Relaxed surfaces of YMgSn2 (I-42m)

Miller indices refer to the conventional cell with roughly a = 8.2 Å, c = 12.0 Å. A slab's termination, or an adsorbate's site, needn't be the most stable one. Unless it was free, the lattice is the bulk crystal's, which may come from another functional.

A (100) slab (12 Mg, 24 Sn and 12 Y atoms), relaxed in r2SCAN:
48
Lattice="8.1805 0 0 0 11.9523 0 0 0 26.6571" pbc="T T F"
Sn 1.451 4.061 7.723
Sn 4.09 5.976 7.728
Sn 6.73 7.891 7.723
Mg 6.924 4.986 8.055
Mg 1.256 6.966 8.055
Sn 5.569 0.033 9.085
Sn 2.612 11.919 9.085
Y 4.008 3.02 9.222
Y 4.173 8.932 9.222
Y 0.073 1.913 9.406
Y 8.108 10.04 9.406
Mg 1.33 4.709 10.621
Mg 6.85 7.244 10.621
Sn 4.09 5.976 10.695
Sn 6.537 4.01 10.864
Sn 1.643 7.943 10.864
Sn 2.511 1.868 11.694
Sn 5.67 10.084 11.694
Sn 0 0 11.869
Mg 5.438 1.273 11.946
Mg 2.742 10.68 11.946
Y 0 2.956 13.329
Y 4.09 4.094 13.329
Sn 1.48 5.976 13.329
Sn 6.701 5.976 13.329
Y 4.09 7.859 13.329
Y 0 8.996 13.329
Mg 2.742 1.273 14.711
Mg 5.438 10.68 14.711
Sn 0 0 14.788
Sn 5.67 1.868 14.963
Sn 2.511 10.084 14.963
Sn 1.643 4.01 15.793
Sn 6.537 7.943 15.793
Mg 6.85 4.709 16.036
Sn 4.09 5.976 15.962
Mg 1.33 7.244 16.036
Y 8.108 1.913 17.251
Y 0.073 10.04 17.251
Y 4.173 3.02 17.435
Y 4.008 8.932 17.435
Sn 2.612 0.033 17.572
Sn 5.569 11.919 17.572
Mg 1.256 4.986 18.602
Mg 6.924 6.966 18.602
Sn 6.73 4.061 18.934
Sn 4.09 5.976 18.929
Sn 1.451 7.891 18.934

A (001) slab (8 Mg, 16 Sn and 8 Y atoms), relaxed in r2SCAN:
32
Lattice="8.1805 0 0 0 8.1805 0 0 0 27.2523" pbc="T T F"
Sn 0.161 2.665 7.608
Sn 8.019 5.515 7.608
Mg 5.622 2.785 9.011
Mg 2.558 5.395 9.011
Y 0 0 9.337
Sn 2.465 2.352 9.486
Sn 5.716 5.828 9.486
Y 4.09 0 10.728
Y 0 4.09 10.751
Sn 6.607 1.564 11.658
Y 4.09 4.09 11.702
Sn 1.573 6.617 11.658
Mg 1.368 1.353 12.31
Mg 6.813 6.827 12.31
Sn 4.131 1.505 13.608
Sn 1.505 4.05 13.644
Sn 6.676 4.131 13.644
Sn 4.05 6.676 13.608
Mg 6.827 1.368 14.943
Mg 1.353 6.813 14.943
Sn 1.564 1.573 15.594
Y 4.09 4.09 15.55
Sn 6.617 6.607 15.594
Y 4.09 0 16.501
Y 0 4.09 16.524
Sn 5.828 2.465 17.767
Sn 2.352 5.716 17.767
Y 0 0 17.915
Mg 2.785 2.558 18.242
Mg 5.395 5.622 18.242
Sn 5.515 0.161 19.645
Sn 2.665 8.019 19.645

A (301) slab (16 Mg, 32 Sn and 16 Y atoms), relaxed in r2SCAN:
64
Lattice="8.1805 0 0 -4.0902 18.3891 0 0 0 24.6048" pbc="T T F"
Sn -2.601 11.915 7.731
Sn 1.462 16.084 7.661
Sn 6.591 3.687 8.007
Y 4.172 8.847 7.963
Sn 4.086 17.831 8.123
Mg 1.493 4.203 8.193
Mg -1.252 16.827 8.184
Y -0.207 9.848 8.291
Sn 2.657 11.662 8.279
Mg 5.423 0.646 8.523
Sn 4.199 5.583 8.487
Sn 2.549 1.324 8.551
Mg -1.311 6.772 8.567
Y 0.042 13.543 8.737
Y 4.034 14.643 8.796
Sn 1.59 7.402 8.884
Y -0.013 1.996 10.248
Sn 5.686 9.233 10.541
Y 4.073 3.107 10.601
Mg 1.294 16.001 10.611
Sn -1.651 15.229 10.655
Sn 6.705 4.878 10.788
Mg 2.717 9.793 10.789
Sn 0.008 11.184 10.935
Mg -2.732 12.292 10.931
Sn 1.477 5.001 11.041
Sn 2.494 13.015 11.025
Sn 4.061 17.184 10.972
Mg 2.693 0.041 11.324
Sn 5.655 0.622 11.629
Y 4.161 6.721 11.607
Y -0.019 7.776 11.714
Y -0.019 13.71 12.891
Sn 1.564 2.475 12.976
Y 4.16 14.765 12.998
Mg 6.784 3.057 13.281
Sn 4.06 4.302 13.632
Sn 2.493 8.47 13.58
Sn 1.478 16.487 13.564
Mg 5.449 9.195 13.674
Sn 0.009 10.303 13.67
Mg 2.718 11.693 13.816
Sn -1.475 16.608 13.815
Sn 6.53 6.256 13.95
Mg 1.293 5.485 13.994
Y 4.072 18.378 14.004
Sn -2.494 12.255 14.064
Y 4.077 1.101 14.356
Sn 1.591 14.083 15.721
Y 4.035 6.843 15.808
Y 0.041 7.943 15.868
Mg -1.313 14.713 16.036
Sn 6.639 1.772 16.055
Mg 1.333 2.451 16.082
Sn 4.197 15.902 16.12
Sn 2.657 9.825 16.326
Y -0.207 11.638 16.315
Mg 6.928 4.66 16.421
Mg 1.493 17.284 16.413
Sn 4.085 3.657 16.482
Y 4.173 12.639 16.642
Sn -1.59 17.798 16.595
Sn 1.462 5.402 16.945
Sn 5.579 9.57 16.872

A (101) slab (16 Mg, 32 Sn and 16 Y atoms), relaxed in r2SCAN:
64
Lattice="8.1805 0 0 0 14.4837 0 0 0 28.8014" pbc="T T F"
Sn 5.598 14.262 7.668
Sn 2.631 14.306 7.872
Sn 5.625 11.345 8.452
Sn 1.396 4.125 8.698
Y 0.056 1.367 8.886
Y 4.427 8.579 9.052
Y 3.988 2.379 9.411
Sn 3.919 5.556 9.368
Mg 2.926 11.799 9.435
Mg 6.868 4.75 9.532
Sn 0.013 12.823 9.537
Y 8.096 9.765 9.581
Mg 1.343 6.544 10.606
Mg 5.432 13.957 10.609
Sn 2.468 0.12 10.844
Sn 6.661 7.411 10.794
Sn 2.455 9.478 11.192
Sn 6.533 2.342 11.258
Mg 1.31 3.076 11.476
Mg 5.374 10.485 11.461
Sn 4.091 4.181 12.111
Sn 8.131 11.393 12.278
Y 8.176 0.122 12.746
Y 4.147 7.369 12.735
Mg 6.85 5.239 12.884
Mg 2.7 12.442 12.906
Y 4.098 1.128 13.295
Sn 1.63 5.619 13.434
Y 0.066 8.331 13.369
Sn 5.654 12.874 13.41
Sn 6.715 2.631 14.345
Sn 1.496 2.631 14.423
Sn 5.586 9.853 14.378
Sn 2.625 9.853 14.457
Y 4.157 4.153 15.432
Sn 5.72 6.866 15.367
Sn 1.564 14.094 15.391
Y 0.008 11.357 15.506
Mg 6.79 0.043 15.895
Mg 2.759 7.246 15.918
Y 0.056 5.116 16.066
Y 4.086 12.363 16.056
Sn 4.041 1.091 16.524
Sn 0.001 8.304 16.69
Mg 1.284 1.999 17.34
Mg 5.4 9.409 17.326
Sn 2.442 10.142 17.543
Sn 6.545 3.007 17.61
Sn 2.571 5.074 18.007
Sn 6.558 12.365 17.958
Mg 5.434 5.941 18.195
Mg 1.341 13.011 18.192
Y 4.006 2.72 19.22
Mg 2.778 7.735 19.27
Sn 4.103 14.145 19.264
Mg 7.016 0.685 19.366
Sn 8.009 6.928 19.434
Y 8.078 10.106 19.391
Y 0.336 3.906 19.75
Y 4.146 11.118 19.915
Sn 5.486 8.359 20.104
Sn 1.535 1.14 20.349
Sn 6.721 12.663 20.93
Sn 1.508 12.706 21.133
